Relaxed structures: Li2MgRuO4

One point defect at a time was put into Li2MgRuO4: O vacancy (next to 3 Li, 1 Mg and 2 Ru); Ru vacancy; Li interstitial. The perfect cell has 32 atoms. Its lattice was held, and the atoms relaxed.

A neutral O vacancy (next to 3 Li, 1 Mg and 2 Ru) in Li2MgRuO4 (P2/m), 32-atom cell, spin-polarized, relaxed in r2SCAN:
31
Lattice="-3.4516 0 -4.8145 5.0457 6.0817 -0.004 5.0457 -6.0817 -0.004" pbc="T T T"
Mg 4.121 1.52 -4.763
O 4.882 -3.096 -3.639
O 4.861 -0.023 -3.593
O -0.163 0.056 -3.635
O 4.861 3.064 -3.593
O 2.535 -1.663 -3.512
O 2.521 1.52 -3.517
O 2.535 4.704 -3.512
Li 0.834 1.52 -2.455
Ru 3.308 -5.867 -2.438
Ru 3.308 -3.256 -2.438
Li 0.789 -1.568 -2.412
Li 5.835 -1.473 -2.416
Ru 3.31 -0.054 -2.412
Ru 3.31 3.095 -2.412
Li 5.816 1.52 -2.253
O 4.129 -1.514 -1.268
O 4.08 1.52 -1.35
O 4.129 4.554 -1.268
O 4.185 -4.561 -1.208
O 1.764 -3.097 -1.179
O 1.762 -0.008 -1.215
O 6.81 0.056 -1.183
O 1.762 3.049 -1.215
Li 5.035 -2.804 -0.095
Li 5.035 5.845 -0.095
Mg 2.525 -1.514 -0.005
Mg 7.571 -1.527 -0.009
Li 5.042 0.05 -0.009
Mg 2.557 1.52 -0.031
Li 5.042 2.991 -0.009

A neutral O vacancy (next to 3 Li, 1 Mg and 2 Ru) in Li2MgRuO4 (P2/m), 32-atom cell, spin-polarized, relaxed in PBEsol:
31
Lattice="-3.4681 0 -4.8243 5.1278 5.8095 -0.0456 5.1278 -5.8095 -0.0456" pbc="T T T"
Li 1.65 0.029 -4.851
Mg 4.226 1.452 -4.869
Li 1.65 2.876 -4.851
Mg -0.875 1.452 -4.845
O 4.98 -2.931 -3.658
O 2.601 -1.517 -3.583
O -0.148 0.026 -3.612
O 4.973 0.006 -3.646
O 2.541 1.452 -3.649
O 4.973 2.898 -3.646
O 2.601 4.422 -3.583
Ru 3.378 -5.642 -2.49
Ru 3.378 -3.072 -2.49
Li 5.954 -1.417 -2.489
Li 0.826 -1.487 -2.444
Ru 3.387 0.023 -2.449
Li 0.85 1.452 -2.443
Li 5.926 1.452 -2.382
Ru 3.387 2.882 -2.449
O 1.823 -2.938 -1.255
O 4.198 -1.389 -1.303
O 6.951 0.033 -1.301
O 4.216 1.452 -1.284
O 4.198 4.293 -1.303
O 4.253 -4.357 -1.25
O 1.791 0.013 -1.239
O 1.791 2.892 -1.239
Li 5.142 -2.728 -0.164
Li 5.142 5.633 -0.164
Mg 7.696 -1.453 -0.069
Mg 2.568 -1.452 -0.023

A neutral Ru vacancy in Li2MgRuO4 (P2/m), 32-atom cell, spin-polarized, relaxed in r2SCAN:
{"group": "C2/m", "cell": {"a": 10.091, "b": 12.163, "c": 5.924, "beta": 125.59}, "sites": [["Li", "2a", 0, 0, 0], ["Li", "2b", 0, 0.5, 0], ["Li", "4g", 0, 0.2514, 0], ["Li", "8j", 0.2417, 0.1103, 0.5126], ["Mg", "8j", 0.2445, 0.1197, 0.983], ["O", "4i", 0.234, 0.5, 0.2219], ["O", "4i", 0.2395, 0.5, 0.747], ["O", "8j", 0.0001, 0.3789, 0.722], ["O", "8j", 0.0015, 0.1457, 0.2588], ["O", "8j", 0.2346, 0.2512, 0.749], ["Ru", "2d", 0, 0.5, 0.5], ["Ru", "4h", 0, 0.244, 0.5]]}

A neutral Ru vacancy in Li2MgRuO4 (P2/m), 32-atom cell, spin-polarized, relaxed in PBEsol:
{"group": "C2/m", "cell": {"a": 10.256, "b": 11.619, "c": 5.941, "beta": 125.2}, "sites": [["Li", "2a", 0, 0, 0], ["Li", "2b", 0, 0.5, 0], ["Li", "4g", 0, 0.2551, 0], ["Li", "8j", 0.2449, 0.1124, 0.5159], ["Mg", "8j", 0.2471, 0.1199, 0.988], ["O", "4i", 0.2264, 0.5, 0.2156], ["O", "4i", 0.2341, 0.5, 0.7383], ["O", "8j", 0.0006, 0.3748, 0.7226], ["O", "8j", 0.0012, 0.1399, 0.7476], ["O", "8j", 0.2308, 0.2499, 0.7407], ["Ru", "2d", 0, 0.5, 0.5], ["Ru", "4h", 0, 0.2387, 0.5]]}

A neutral Li interstitial in Li2MgRuO4 (P2/m), 32-atom cell, spin-polarized, relaxed in r2SCAN:
33
Lattice="-3.4516 0 -4.8145 5.0457 6.0817 -0.004 5.0457 -6.0817 -0.004" pbc="T T T"
Li 1.681 -3.092 -4.764
Mg 4.226 1.416 -4.819
Li 1.573 2.991 -4.504
O -0.043 -0.073 -3.722
O 4.984 2.988 -3.657
O 4.96 -0.11 -3.639
O 2.58 1.47 -3.561
O -0.09 2.935 -3.613
O 2.535 4.508 -3.64
O 2.623 -4.714 -3.523
O 2.629 -1.617 -3.494
Li 0.945 -1.149 -2.588
Li 6.062 0.923 -2.528
Ru 3.305 3.052 -2.471
Ru 3.428 -3.173 -2.425
Ru 3.411 -0.053 -2.448
Li 0.874 1.484 -2.376
Ru 3.421 5.885 -2.442
Li 5.893 -1.662 -2.308
Li 5.467 2.941 -1.907
O 4.204 1.551 -1.384
O 4.198 -4.77 -1.341
O 4.198 -1.595 -1.346
O 1.858 -0.06 -1.255
O 1.965 -3.156 -1.16
O 6.864 -0.15 -1.179
O 1.764 2.964 -1.177
O 4.305 4.395 -1.226
Li 0.099 -0.147 -0.099
Li 5.144 -0.036 -0.062
Mg 2.648 -1.597 -0.039
Mg 7.65 -1.624 -0.026
Mg 2.601 1.436 -0.031

A neutral Li interstitial in Li2MgRuO4 (P2/m), 32-atom cell, spin-polarized, relaxed in PBEsol (doubtful):
33
Lattice="-3.4681 0 -4.8243 5.1278 5.8095 -0.0456 5.1278 -5.8095 -0.0456" pbc="T T T"
Li 1.751 -2.911 -4.865
Mg 4.338 1.362 -4.883
Li 1.577 2.81 -4.511
O 2.57 4.316 -3.763
O -0.028 -0.077 -3.694
O 5.078 -0.116 -3.7
O 5.102 2.881 -3.671
O 2.65 -1.54 -3.646
O 2.69 1.435 -3.57
O -0.052 2.821 -3.633
O 2.736 -4.514 -3.547
Li 6.231 0.875 -2.673
Li 1.028 -1.169 -2.647
Ru 3.508 -2.959 -2.468
Ru 3.485 -0.107 -2.479
Ru 3.392 3.011 -2.502
Ru 3.495 5.54 -2.475
Li 5.996 -1.59 -2.412
Li 0.89 1.396 -2.407
Li 5.554 2.724 -1.915
O 4.258 -4.531 -1.397
O 4.238 1.474 -1.401
O 4.333 -1.515 -1.295
O 1.871 -0.072 -1.28
O 6.991 -0.133 -1.275
O 1.997 -2.989 -1.208
O 1.806 2.855 -1.231
O 4.374 4.203 -1.236
Mg 2.674 -1.514 -0.051
Mg 7.763 -1.542 -0.07
Li 0.151 -0.098 -0.145
Li 5.251 -0.082 -0.135
Mg 2.634 1.375 -0.055
